Relaxed structures from a DFT study of AlMe2Cl adsorbed on α-cristobalite SiO2(101) with 4.9 Si-H per nm²

They can include metastable forms and reference structures, such as a clean host or a free molecule. Learned potentials proposed many of the starting structures, and made any amorphous part.

A slab (AlC2ClH22O56Si32), relaxed in r2SCAN+rVV10 with the first 40 atoms held:
114
Lattice="12.8567 0 0 -2.0524 12.6918 0 0 0 29" pbc="T T F"
H 7.08 2.814 5
H 3.353 5.987 5
H -0.375 9.16 5
H 8.755 12.333 5
H 1.73 0.184 5.474
H 10.859 3.357 5.474
H 7.132 6.53 5.474
H 3.405 9.703 5.474
O 5.86 1.102 6.332
O 2.133 4.275 6.332
O 11.262 7.448 6.332
O 7.535 10.621 6.332
Si 6.589 2.542 6.355
Si 2.862 5.715 6.355
Si -0.866 8.888 6.355
Si 8.264 12.061 6.355
Si 2.254 0.294 6.843
O 9.267 0.518 6.773
Si 11.383 3.467 6.843
O 5.539 3.691 6.773
Si 7.656 6.64 6.843
O 1.812 6.864 6.773
Si 3.929 9.813 6.843
O 10.941 10.037 6.773
O 0 2.816 6.898
O 9.129 5.989 6.898
O 5.402 9.162 6.898
O 1.675 12.335 6.898
Si 5.232 0.017 7.345
O 2.383 1.84 7.29
Si 1.505 3.19 7.345
O 11.512 5.013 7.29
Si 10.634 6.363 7.345
O 7.785 8.186 7.29
Si 6.907 9.536 7.345
O 4.058 11.358 7.29
O 7.806 2.577 7.414
O 4.078 5.75 7.414
O 0.351 8.923 7.414
O 9.48 12.096 7.414
Si 9.104 1.72 7.845
Si 5.376 4.891 7.843
Si 10.777 11.239 7.844
O 10.408 2.675 7.864
O 6.68 5.846 7.865
Si 1.646 8.06 7.85
O 2.952 9.013 7.868
O -0.774 12.192 7.863
O 5.273 0.666 8.825
O 1.57 3.811 8.83
O 10.65 7.011 8.823
O 6.944 10.176 8.829
O 8.904 1.138 9.334
O 5.169 4.293 9.325
O 10.566 10.655 9.33
O 1.455 7.454 9.35
Si 4.684 0.441 10.309
Si 0.998 3.632 10.323
Si 10.11 6.8 10.326
O 5.587 8.524 10.322
Si 6.364 9.943 10.316
O 1.823 11.735 10.302
O 0.154 2.258 10.402
O 9.377 5.365 10.407
O 0.055 4.91 10.626
O 3.679 1.641 10.699
O 9.088 7.977 10.73
O 5.335 11.126 10.697
Si 9.498 1.324 10.827
Si 5.791 4.487 10.804
Si 2.08 7.714 10.815
Si -1.698 10.873 10.819
O 10.964 0.658 10.927
O 7.262 3.829 10.883
O -0.241 10.186 10.921
O 3.522 7.03 10.992
O 2.185 9.282 11.129
O 9.662 2.883 11.226
O 5.946 6.052 11.17
O -1.519 12.444 11.17
O 11.363 6.882 11.349
Si 1.268 10.608 11.322
O 5.875 0.437 11.401
Si 12.469 1.071 11.366
O 2.19 3.652 11.411
Si 8.758 4.218 11.371
Si 5.068 7.394 11.357
O 7.549 9.964 11.411
O 8.488 0.585 11.843
Si 3.506 2.796 11.829
Si -0.237 5.985 11.796
Si 8.887 9.152 11.84
Si 5.15 12.292 11.816
O 4.805 3.764 11.854
O 10.148 10.165 11.853
O 1.098 6.998 11.961
H 5.203 7.861 12.739
H 1.353 11.088 12.705
H 12.523 1.511 12.767
H 8.767 4.682 12.765
H -0.449 5.307 13.067
H 3.323 2.221 13.163
H 8.717 8.591 13.182
H 4.973 11.724 13.155
H 3.374 9.12 13.347
H 3.178 5.295 13.862
Al 1.583 7.269 13.985
H 1.572 4.658 14.217
C 2.801 8.785 14.21
C 2.252 5.488 14.418
Cl -0.43 7.792 14.56
H 2.251 9.652 14.585
H 3.531 8.511 14.979
H 2.513 5.436 15.48

A slab (AlC2ClH22O56Si32), relaxed in r2SCAN+rVV10 with the first 40 atoms held:
114
Lattice="12.8567 0 0 -2.0524 12.6918 0 0 0 29" pbc="T T F"
H 7.08 2.814 5
H 3.353 5.987 5
H -0.375 9.16 5
H 8.755 12.333 5
H 1.73 0.184 5.474
H 10.859 3.357 5.474
H 7.132 6.53 5.474
H 3.405 9.703 5.474
O 5.86 1.102 6.332
O 2.133 4.275 6.332
O 11.262 7.448 6.332
O 7.535 10.621 6.332
Si 6.589 2.542 6.355
Si 2.862 5.715 6.355
Si -0.866 8.888 6.355
Si 8.264 12.061 6.355
Si 2.254 0.294 6.843
O 9.267 0.518 6.773
Si 11.383 3.467 6.843
O 5.539 3.691 6.773
Si 7.656 6.64 6.843
O 1.812 6.864 6.773
Si 3.929 9.813 6.843
O 10.941 10.037 6.773
O 0 2.816 6.898
O 9.129 5.989 6.898
O 5.402 9.162 6.898
O 1.675 12.335 6.898
Si 5.232 0.017 7.345
O 2.383 1.84 7.29
Si 1.505 3.19 7.345
O 11.512 5.013 7.29
Si 10.634 6.363 7.345
O 7.785 8.186 7.29
Si 6.907 9.536 7.345
O 4.058 11.358 7.29
O 7.806 2.577 7.414
O 4.078 5.75 7.414
O 0.351 8.923 7.414
O 9.48 12.096 7.414
Si 9.103 1.72 7.843
Si 5.376 4.893 7.845
Si 1.649 8.063 7.844
O 10.408 2.673 7.864
O 6.68 5.848 7.863
O 2.953 9.018 7.864
Si 10.776 11.234 7.851
O -0.775 12.186 7.868
O 5.267 0.652 8.831
O 1.549 3.847 8.822
O 10.694 6.985 8.829
O 6.93 10.179 8.827
O 8.892 1.134 9.329
O 5.176 4.31 9.333
O 1.44 7.465 9.325
O 10.58 10.637 9.354
Si 4.688 0.412 10.317
O 0.148 2.211 10.269
Si 0.956 3.612 10.303
Si 10.131 6.794 10.323
Si 6.384 9.961 10.326
O 1.87 11.68 10.329
O 9.28 5.424 10.397
O 5.656 8.524 10.399
O 9.188 8.074 10.633
O 3.658 1.59 10.702
O -0.053 4.799 10.709
O 5.359 11.136 10.729
Si 9.486 1.349 10.817
Si 5.768 4.489 10.827
Si 2.062 7.649 10.806
Si -1.646 10.896 10.818
O 10.945 0.664 10.924
O 7.235 3.822 10.927
O 3.536 6.997 10.874
O -0.209 10.205 10.985
O -1.533 12.464 11.134
O 9.659 2.917 11.177
O 5.933 6.046 11.233
O 2.213 9.213 11.178
Si 12.457 1.099 11.304
O 5.881 0.443 11.407
O 2.143 3.592 11.398
Si 8.738 4.24 11.365
O 11.325 6.81 11.4
Si 5.03 7.383 11.366
O 7.628 10.042 11.364
Si 1.336 10.555 11.365
Si 3.472 2.761 11.816
O 4.758 3.745 11.84
Si -0.222 5.961 11.84
Si 8.902 9.153 11.793
Si 5.161 12.316 11.833
O 8.485 0.625 11.853
O 1.088 6.91 11.853
O 10.207 10.202 11.961
H 12.539 1.604 12.679
H 1.47 11.028 12.745
H 8.793 4.683 12.765
H 5.038 7.855 12.758
H 8.703 8.503 13.082
H 3.297 2.197 13.157
H -0.41 5.384 13.171
H 4.993 11.756 13.177
H -0.293 12.212 13.4
Al 10.628 10.496 13.999
H 8.176 11.303 13.951
C -0.983 11.986 14.211
Cl -1.304 8.58 14.33
H 0.528 0.215 14.441
C 8.813 10.782 14.675
H 8.282 9.882 14.991
H -0.366 11.753 15.086
H 8.875 11.441 15.547

A slab (AlC2ClH22O56Si32), relaxed in r2SCAN+rVV10 with the first 40 atoms held:
114
Lattice="12.8567 0 0 -2.0524 12.6918 0 0 0 29" pbc="T T F"
H 7.08 2.814 5
H 3.353 5.987 5
H -0.375 9.16 5
H 8.755 12.333 5
H 1.73 0.184 5.474
H 10.859 3.357 5.474
H 7.132 6.53 5.474
H 3.405 9.703 5.474
O 5.86 1.102 6.332
O 2.133 4.275 6.332
O 11.262 7.448 6.332
O 7.535 10.621 6.332
Si 6.589 2.542 6.355
Si 2.862 5.715 6.355
Si -0.866 8.888 6.355
Si 8.264 12.061 6.355
Si 2.254 0.294 6.843
O 9.267 0.518 6.773
Si 11.383 3.467 6.843
O 5.539 3.691 6.773
Si 7.656 6.64 6.843
O 1.812 6.864 6.773
Si 3.929 9.813 6.843
O 10.941 10.037 6.773
O 0 2.816 6.898
O 9.129 5.989 6.898
O 5.402 9.162 6.898
O 1.675 12.335 6.898
Si 5.232 0.017 7.345
O 2.383 1.84 7.29
Si 1.505 3.19 7.345
O 11.512 5.013 7.29
Si 10.634 6.363 7.345
O 7.785 8.186 7.29
Si 6.907 9.536 7.345
O 4.058 11.358 7.29
O 7.806 2.577 7.414
O 4.078 5.75 7.414
O 0.351 8.923 7.414
O 9.48 12.096 7.414
Si 9.104 1.719 7.842
Si 5.376 4.891 7.844
Si 1.649 8.065 7.845
Si 10.779 11.238 7.845
O 10.407 2.675 7.867
O 6.682 5.844 7.865
O 2.953 9.019 7.864
O -0.775 12.193 7.864
O 5.262 0.641 8.836
O 1.539 3.816 8.835
O 10.667 6.986 8.838
O 6.94 10.167 8.833
O 8.898 1.129 9.329
O 5.176 4.283 9.324
O 1.443 7.471 9.329
O 10.575 10.644 9.329
Si 4.705 0.372 10.326
O 0.232 2.104 10.318
Si 0.977 3.539 10.321
O 9.352 5.278 10.312
Si 10.104 6.717 10.323
O 5.613 8.46 10.303
Si 6.37 9.886 10.317
O 1.901 11.633 10.336
O 3.668 1.537 10.739
O -0.071 4.697 10.731
O 9.058 7.868 10.739
O 5.328 11.047 10.731
Si 9.511 1.258 10.816
Si 5.765 4.465 10.817
Si 2.051 7.624 10.819
Si -1.676 10.792 10.82
O 10.983 0.61 10.887
O 7.234 3.786 10.913
O 3.515 6.953 10.896
O -0.208 10.126 10.897
O 5.93 6.019 11.201
O 2.199 9.177 11.244
O -1.524 12.345 11.249
Si 12.491 0.998 11.339
O 9.647 2.817 11.255
Si 8.751 4.153 11.292
Si 5.025 7.356 11.335
Si 1.3 10.519 11.348
O 5.916 0.408 11.398
O 2.174 3.569 11.405
O 11.296 6.724 11.412
O 7.573 9.909 11.397
O 8.534 0.485 11.832
Si 3.492 2.727 11.832
O 4.783 3.702 11.839
Si -0.233 5.886 11.828
O 1.056 6.861 11.833
Si 8.886 9.063 11.832
O 10.187 10.027 11.833
Si 5.165 12.234 11.829
H 12.519 1.517 12.715
H 8.834 4.704 12.677
H 5.067 7.875 12.707
H 1.332 11.027 12.727
H 3.318 2.185 13.183
H -0.407 5.341 13.177
H 8.709 8.524 13.182
H 4.98 11.694 13.178
H 6.722 2.52 13.481
H 8.177 1.784 14.172
C 7.42 2.557 14.322
Al 8.189 4.323 14.581
Cl 6.806 5.944 14.563
H 10.699 3.977 14.964
H 10.3 5.698 15.043
H 6.847 2.282 15.214
C 9.951 4.697 15.306
H 9.935 4.644 16.4
